Relaxed surfaces of HfMgCa5O8 (Immm)

Miller indices refer to the conventional cell with roughly a = 6.5 Å, b = 6.7 Å, c = 9.4 Å. A slab's termination, or an adsorbate's site, needn't be the most stable one. Unless it was free, the lattice is the bulk crystal's, which may come from another functional.

A (110) slab (15 Ca, 3 Hf, 3 Mg and 24 O atoms), relaxed in r2SCAN with the first 15 atoms held:
45
Lattice="6.6375 0 0 0.019 6.6374 0 0 0 27.0785" pbc="T T F"
O 3.229 3.219 12.208
O 3.214 0.006 12.458
Mg 1.615 1.61 12.458
Ca 4.933 1.61 12.458
O 0.015 3.214 12.458
Ca 1.624 4.929 12.458
Ca 4.943 4.929 12.458
O 0.001 0.001 12.708
O 1.486 1.481 14.744
Hf 0 0 14.807
Ca 3.319 0 14.807
O 5.169 1.473 14.807
Ca 0.01 3.319 14.807
O 1.487 5.165 14.807
O 5.171 5.156 14.87
O 6.5 6.481 7.622
Ca 4.872 1.547 7.736
Ca 1.561 4.867 7.736
O 6.431 3.319 7.835
O 3.338 6.422 7.835
Ca 1.448 1.444 7.883
O 3.106 3.097 7.996
Mg 5.105 5.09 8.072
O 4.702 1.757 10.082
Hf 3.222 3.213 10.084
Ca 6.559 3.214 10.128
O 1.771 4.697 10.082
O 4.721 4.708 10.079
Ca 3.232 6.549 10.128
O 1.736 1.731 10.226
O 6.651 6.632 16.901
Ca 1.706 1.701 17.143
O 3.426 0 17.183
Ca 5.061 1.681 17.172
O 0.01 3.426 17.183
Ca 1.696 5.056 17.172
Mg 5.078 5.063 17.165
O 3.426 3.416 17.317
Hf 3.438 3.428 19.287
O 4.904 4.89 19.261
O 1.984 1.978 19.389
O 4.864 1.991 19.529
O 2.005 4.858 19.529
Ca 3.442 0.084 19.568
Ca 0.094 3.442 19.568

A (100) slab (20 Ca, 4 Hf, 4 Mg and 32 O atoms), relaxed in r2SCAN:
60
Lattice="6.7453 0 0 0 9.3733 0 0 0 28.1143" pbc="T T F"
Ca 1.821 2.272 7.656
O 1.802 4.378 7.706
O 4.943 4.996 7.706
Ca 4.924 7.101 7.656
Ca 0 4.687 8.971
Hf 3.373 4.687 8.985
O 0.17 1.918 9.075
O 3.326 2.574 9.149
O 3.419 6.799 9.149
O 6.576 7.455 9.075
Mg 0 0 9.625
Ca 5.036 2.327 10.637
O 4.814 4.634 10.6
O 1.931 4.74 10.6
Ca 1.71 7.046 10.637
Ca 1.678 2.419 10.842
Ca 5.068 6.954 10.842
O 5.265 0.005 10.998
O 1.48 9.369 10.998
Mg 3.373 4.687 12.285
Ca 3.373 0 12.423
O 0.007 2.073 12.428
O 3.383 2.42 12.395
O 3.362 6.953 12.395
O 6.739 7.3 12.428
Hf 0 0 12.545
O 5.273 0.016 13.979
Ca 5.076 2.373 14.007
Ca 1.669 7 14.007
O 1.472 9.357 13.979
Ca 1.704 2.314 14.107
O 1.9 4.67 14.135
O 4.845 4.703 14.135
Ca 5.042 7.06 14.107
Hf 3.373 4.687 15.57
O 0.01 2.266 15.719
O 3.379 2.613 15.686
Ca 0 4.687 15.691
O 3.366 6.76 15.686
O 6.735 7.107 15.719
Mg 0 0 15.83
O 1.893 4.682 17.117
O 4.853 4.691 17.117
Ca 5.05 2.268 17.272
Ca 1.695 7.106 17.272
O 1.442 0.053 17.514
Ca 1.663 2.359 17.478
Ca 5.082 7.014 17.478
O 5.304 9.32 17.514
Mg 3.373 4.687 18.489
O 6.699 2.112 18.965
O 3.542 2.768 19.04
O 3.203 6.605 19.04
O 0.047 7.261 18.965
Hf 0 0 19.129
Ca 3.373 0 19.143
O 5.175 0.309 20.408
O 1.571 9.064 20.408
Ca 5.194 2.414 20.459
Ca 1.551 6.959 20.459

A (001) slab (15 Ca, 3 Hf, 3 Mg and 24 O atoms), relaxed in r2SCAN with the first 15 atoms held:
45
Lattice="6.5472 0 0 0 6.7453 0 0 0 27.0004" pbc="T T F"
Ca 3.274 0 12.197
O 1.767 1.911 12.197
O 4.78 1.911 12.197
Mg 0 3.373 12.197
Hf 3.274 3.373 12.197
O 1.767 4.834 12.197
O 4.78 4.834 12.197
O 3.274 3.373 14.276
Ca 1.637 1.686 14.54
Ca 4.91 1.686 14.54
O 0 3.373 14.461
Ca 1.637 5.059 14.54
Ca 4.91 5.059 14.54
O 3.274 0 14.619
O 0 0 14.804
Ca 0 3.373 7.381
O 1.486 1.425 7.536
O 5.061 1.425 7.536
O 1.486 5.321 7.536
O 5.061 5.321 7.536
Hf 0 0 7.625
Mg 3.274 0 7.664
O 0 0 9.602
O 3.274 0 9.794
Ca 1.641 1.714 9.839
Ca 4.906 1.714 9.839
Ca 1.641 5.031 9.839
Ca 4.906 5.031 9.839
O 0 3.373 9.901
O 3.274 3.373 10.119
Ca 0 3.373 16.848
Hf 0 0 16.899
Mg 3.274 0 16.875
O 1.503 1.459 16.877
O 5.045 1.459 16.877
O 1.503 5.286 16.877
O 5.045 5.286 16.877
O 0 0 19.029
O 3.274 0 18.974
O 0 3.373 19.109
Ca 1.701 1.735 19.16
Ca 4.846 1.735 19.16
Ca 1.701 5.01 19.16
Ca 4.846 5.01 19.16
O 3.274 3.373 19.526

A (211) slab (20 Ca, 4 Hf, 4 Mg and 32 O atoms), relaxed in r2SCAN with the first 23 atoms held:
60
Lattice="6.6375 0 0 -3.191 11.0984 0 0 0 26.0353" pbc="T T F"
O -0.001 0.888 11.314
O 3.424 0.989 11.543
O -1.724 6.4 11.537
O 1.959 6.419 11.598
Ca 0.109 5.085 12.222
Hf 3.427 5.085 12.222
Ca -1.487 10.634 12.222
Mg 1.832 10.634 12.222
O 4.896 3.751 12.845
O 1.942 3.77 12.906
O 3.431 9.181 12.9
O 0.218 9.282 13.129
Ca 3.418 2.078 13.626
Ca -1.496 7.628 13.626
Ca 1.822 7.628 13.626
O 3.427 5.973 14.123
O 4.894 0.387 14.347
O 1.94 0.406 14.408
O 0.214 6.074 14.352
Mg 1.813 4.621 15.031
Ca 5.132 4.621 15.031
Hf 0.217 10.17 15.031
Ca 3.536 10.17 15.031
O 3.259 9.85 7.667
Ca -0.057 2.837 8.061
Ca -1.706 8.397 8.051
Ca 1.734 8.407 8.349
O -0.035 6.903 8.538
O 1.411 1.437 8.829
O 5.185 1.401 8.79
O 3.463 6.986 8.855
Hf 3.427 11.064 9.315
Ca 3.326 0.207 9.439
Ca 1.758 5.578 9.473
Mg -1.495 5.787 9.62
O -0.048 4.144 9.895
O -1.635 9.791 9.874
O 1.913 9.828 10.129
O 3.395 4.186 10.282
Ca 1.665 2.521 10.95
Ca 5.037 2.546 10.896
Ca 3.457 8.138 10.936
O 3.381 3.172 15.619
O -1.284 8.849 15.585
O 1.688 8.853 15.654
O 0.185 3.182 15.862
Ca 5.125 1.596 16.531
Ca 1.808 1.626 16.621
Ca 0.16 7.136 16.685
O 1.624 5.405 16.917
O 0.233 11.087 16.895
O -1.27 5.468 17.131
O -2.941 10.877 17.182
Mg -1.297 9.781 17.522
Hf 0.162 4.049 17.679
Ca 3.468 4.335 17.869
Ca 1.773 9.696 17.922
O 5.239 2.937 18.227
O -0.025 8.631 18.332
O 1.709 3.021 18.36
